Relaxed structures: Cm InGa3N4(010) [wurtzite (11-20)] on I41/a BaMoO4(001)

1 cell of InGa3N4(010) on 2 of BaMoO4(001), with [001] along [100]; the film is strained by +4.8% and −1.6% in the plane and −0.5% along its normal. The learned potential PET-MAD placed the film on the substrate, for up to three pairs of terminations. DFT then relaxed up to 6 Å on each side of the interface, with the rest of the substrate held and the rest of the film rigid, and the same atoms of each slab alone.

The interface (12 Ba, 42 Ga, 14 In, 12 Mo, 56 N and 48 O atoms), relaxed in r2SCAN+rVV10:
184
Lattice="5.5882 0 0 0 11.1764 0 0 0 53.76" pbc="T T F"
O 4.354 2.029 6.709
O 1.219 3.564 6.708
O 4.354 7.617 6.709
O 1.219 9.152 6.708
Ba 2.793 -0.001 7.645
Ba 2.793 5.587 7.645
Mo 5.584 2.792 7.7
Mo 5.584 8.38 7.7
O 0.779 1.482 8.639
O 4.805 4.098 8.647
O 0.779 7.07 8.639
O 4.805 9.687 8.647
O 3.495 1.492 9.81
O 2.093 4.094 9.81
O 3.495 7.08 9.81
O 2.093 9.682 9.81
Ba 5.588 0.001 10.79
Mo 2.795 2.794 10.793
Ba 5.588 5.589 10.79
Mo 2.795 8.382 10.793
O 1.496 2.102 11.783
O 4.093 3.486 11.783
O 1.496 7.69 11.783
O 4.093 9.074 11.783
O 4.093 0.692 12.954
O 1.496 4.896 12.954
O 4.093 6.28 12.954
O 1.496 10.484 12.954
Mo 2.794 0 13.947
Ba 0 2.794 13.947
Mo 2.794 5.588 13.947
Ba 0 8.382 13.947
O 2.102 1.299 14.939
O 3.486 4.29 14.939
O 2.102 6.887 14.939
O 3.486 9.878 14.939
O 4.896 1.299 16.111
O 0.692 4.29 16.111
O 4.896 6.887 16.111
O 0.692 9.878 16.111
Mo 0 0 17.103
Ba 2.794 2.794 17.103
Mo 0 5.588 17.103
Ba 2.794 8.382 17.103
O 1.299 0.692 18.096
O 4.29 4.896 18.096
O 1.299 6.28 18.096
O 4.29 10.484 18.096
O 4.29 2.102 19.267
O 1.299 3.486 19.267
O 4.29 7.69 19.267
O 1.299 9.074 19.267
Mo 0.018 2.755 20.25
Ba 2.837 5.558 20.294
Mo 0.024 8.336 20.255
Ba 2.837 11.151 20.283
O 0.651 1.367 21.149
O 0.666 6.948 21.157
O 4.866 3.997 21.279
O 4.886 9.587 21.279
O 2.028 9.381 22.207
O 1.984 3.737 22.257
O 3.425 1.5 22.741
O 3.563 7.145 22.754
Ba 0.071 11.133 23.322
Ba 0.113 5.425 23.352
Mo 2.616 2.8 23.641
Mo 2.64 8.414 23.562
O 1.046 7.801 24.14
O 1.041 2.282 24.377
O 3.267 4.351 24.4
O 3.346 9.894 24.392
N 3.733 1.808 25.514
N 3.536 7.373 25.673
In 5.419 8.336 25.845
Ga 5.416 2.711 25.934
N 5.569 10.425 25.921
N 5.484 4.634 25.984
Ga 3.741 5.455 25.99
Ga 3.772 11.052 25.977
In 2.746 2.64 27.276
Ga 2.72 8.131 27.334
N 0.768 1.881 27.418
N 0.956 7.36 27.352
N 2.736 10.267 27.436
Ga 0.899 11.056 27.445
N 2.724 4.798 27.479
Ga 0.87 5.381 27.451
N 3.75 1.786 28.966
Ga 5.515 2.6 29.043
N 3.572 7.474 29.002
In 5.564 8.249 29.023
N 5.519 4.677 29.081
Ga 3.682 5.464 29.06
N 5.56 10.416 29.069
Ga 3.684 10.977 29.055
N 2.764 4.832 30.65
Ga 0.879 5.379 30.65
Ga 0.882 11.06 30.65
N 0.786 1.891 30.65
In 2.769 2.658 30.651
N 0.984 7.358 30.651
Ga 2.731 8.182 30.65
N 2.733 10.262 30.65
N 3.778 1.77 32.273
Ga 5.525 2.594 32.273
N 5.527 4.674 32.273
Ga 3.676 5.472 32.273
N 3.58 7.479 32.273
In 5.563 8.246 32.274
N 5.558 10.421 32.273
Ga 3.673 10.967 32.272
N 0.786 1.891 33.896
In 2.769 2.658 33.896
N 2.764 4.832 33.895
Ga 0.879 5.379 33.895
N 0.984 7.358 33.896
Ga 2.731 8.182 33.896
N 2.733 10.262 33.896
Ga 0.882 11.06 33.895
N 3.778 1.77 35.519
Ga 5.525 2.594 35.519
N 5.527 4.674 35.519
Ga 3.676 5.472 35.518
N 3.58 7.479 35.519
In 5.563 8.246 35.519
N 5.558 10.421 35.518
Ga 3.673 10.967 35.518
N 0.786 1.891 37.141
In 2.769 2.658 37.142
N 2.764 4.832 37.141
Ga 0.879 5.379 37.141
N 0.984 7.358 37.142
Ga 2.731 8.182 37.141
N 2.733 10.262 37.141
Ga 0.882 11.06 37.141
N 3.778 1.77 38.764
Ga 5.525 2.594 38.764
N 5.527 4.674 38.764
Ga 3.676 5.472 38.764
N 3.58 7.479 38.764
In 5.563 8.246 38.765
N 5.558 10.421 38.764
Ga 3.673 10.967 38.764
N 0.786 1.891 40.387
In 2.769 2.658 40.388
N 2.764 4.832 40.387
Ga 0.879 5.379 40.386
N 0.984 7.358 40.387
Ga 2.731 8.182 40.387
N 2.733 10.262 40.387
Ga 0.882 11.06 40.386
N 3.778 1.77 42.01
Ga 5.525 2.594 42.01
N 5.527 4.674 42.01
Ga 3.676 5.472 42.009
N 3.58 7.479 42.01
In 5.563 8.246 42.01
N 5.558 10.421 42.01
Ga 3.673 10.967 42.009
N 0.784 1.887 43.635
N 2.78 4.825 43.617
Ga 0.897 5.395 43.594
Ga 2.716 8.179 43.609
N 2.735 10.268 43.597
Ga 0.894 11.057 43.584
In 2.782 2.65 43.656
N 0.954 7.376 43.675
N 3.563 7.442 45.246
N 5.528 10.39 45.193
Ga 3.685 10.965 45.242
Ga 5.546 2.554 45.311
N 5.559 4.674 45.257
Ga 3.719 5.437 45.267
N 3.779 1.773 45.351
In 5.511 8.233 45.371
Ga 1.085 11.136 46.547
Ga 1.113 5.57 46.58
Ga 2.512 8.3 46.617
N 2.669 10.156 46.686
N 2.785 4.788 46.815
N 0.818 1.762 46.862
In 2.638 2.745 46.86
N 0.953 7.366 47.01

The strained slab of Cm InGa3N4(010) [wurtzite (11-20)] alone (42 Ga, 14 In and 56 N atoms), relaxed in r2SCAN+rVV10:
112
Lattice="5.5882 0 0 0 11.1764 0 0 0 34.56" pbc="T T F"
N 3.783 1.779 6.602
In 5.48 8.335 6.727
N 3.655 7.362 6.76
N 0.018 10.379 6.802
N 5.491 4.573 6.926
Ga 5.338 2.716 6.996
Ga 3.939 11.16 7.041
Ga 3.911 5.56 7.07
In 2.746 2.647 8.237
N 1.019 7.363 8.252
Ga 2.785 8.15 8.302
Ga 0.954 11.02 8.346
N 0.803 1.849 8.368
N 2.764 4.799 8.416
Ga 0.923 5.382 8.365
N 2.791 10.255 8.36
N 3.777 1.781 9.935
In 0.019 8.235 9.945
Ga 5.539 2.586 9.999
N 5.559 4.679 10.016
Ga 3.716 5.467 10.024
N 3.611 7.474 9.981
N 0.016 10.408 10
Ga 3.723 10.977 10.014
N 0.817 1.888 11.6
In 2.8 2.655 11.6
N 2.795 4.829 11.6
Ga 0.909 5.376 11.599
N 1.014 7.355 11.6
Ga 2.762 8.179 11.6
N 2.764 10.259 11.6
Ga 0.912 11.057 11.599
N 3.808 1.767 13.223
Ga 5.556 2.591 13.223
N 5.558 4.671 13.223
Ga 3.706 5.469 13.222
N 3.611 7.476 13.223
In 0.005 8.243 13.223
N 0.001 10.418 13.222
Ga 3.704 10.964 13.222
N 0.817 1.888 14.845
In 2.8 2.655 14.846
N 2.795 4.829 14.845
Ga 0.909 5.376 14.845
N 1.014 7.355 14.846
Ga 2.762 8.179 14.845
N 2.764 10.259 14.845
Ga 0.912 11.057 14.845
N 3.808 1.767 16.469
Ga 5.556 2.591 16.468
N 5.558 4.671 16.468
Ga 3.706 5.469 16.468
N 3.611 7.476 16.468
In 0.005 8.243 16.469
N 0.001 10.418 16.468
Ga 3.704 10.964 16.468
N 0.817 1.888 18.091
In 2.8 2.655 18.092
N 2.795 4.829 18.091
Ga 0.909 5.376 18.09
N 1.014 7.355 18.091
Ga 2.762 8.179 18.091
N 2.764 10.259 18.091
Ga 0.912 11.057 18.091
N 3.808 1.767 19.714
Ga 5.556 2.591 19.714
N 5.558 4.671 19.714
Ga 3.706 5.469 19.713
N 3.611 7.476 19.714
In 0.005 8.243 19.715
N 0.001 10.418 19.714
Ga 3.704 10.964 19.713
N 0.817 1.888 21.337
In 2.8 2.655 21.337
N 2.795 4.829 21.336
Ga 0.909 5.376 21.336
N 1.014 7.355 21.337
Ga 2.762 8.179 21.337
N 2.764 10.259 21.336
Ga 0.912 11.057 21.336
N 3.808 1.767 22.96
Ga 5.556 2.591 22.959
N 5.558 4.671 22.959
Ga 3.706 5.469 22.959
N 3.611 7.476 22.959
In 0.005 8.243 22.96
N 0.001 10.418 22.959
Ga 3.704 10.964 22.959
Ga 0.927 5.392 24.543
N 2.765 10.265 24.547
Ga 0.924 11.054 24.534
N 0.814 1.884 24.585
In 2.812 2.647 24.606
N 2.81 4.822 24.567
N 0.984 7.373 24.624
Ga 2.747 8.175 24.559
N 5.559 10.387 26.143
N 0.002 4.671 26.207
Ga 3.75 5.434 26.217
N 3.594 7.439 26.196
Ga 3.715 10.962 26.192
N 3.81 1.77 26.301
Ga 5.577 2.551 26.261
In 5.542 8.23 26.321
Ga 1.144 5.567 27.529
Ga 1.115 11.133 27.496
Ga 2.543 8.297 27.567
N 2.7 10.153 27.636
N 0.849 1.759 27.812
In 2.669 2.742 27.81
N 2.816 4.785 27.765
N 0.984 7.363 27.96
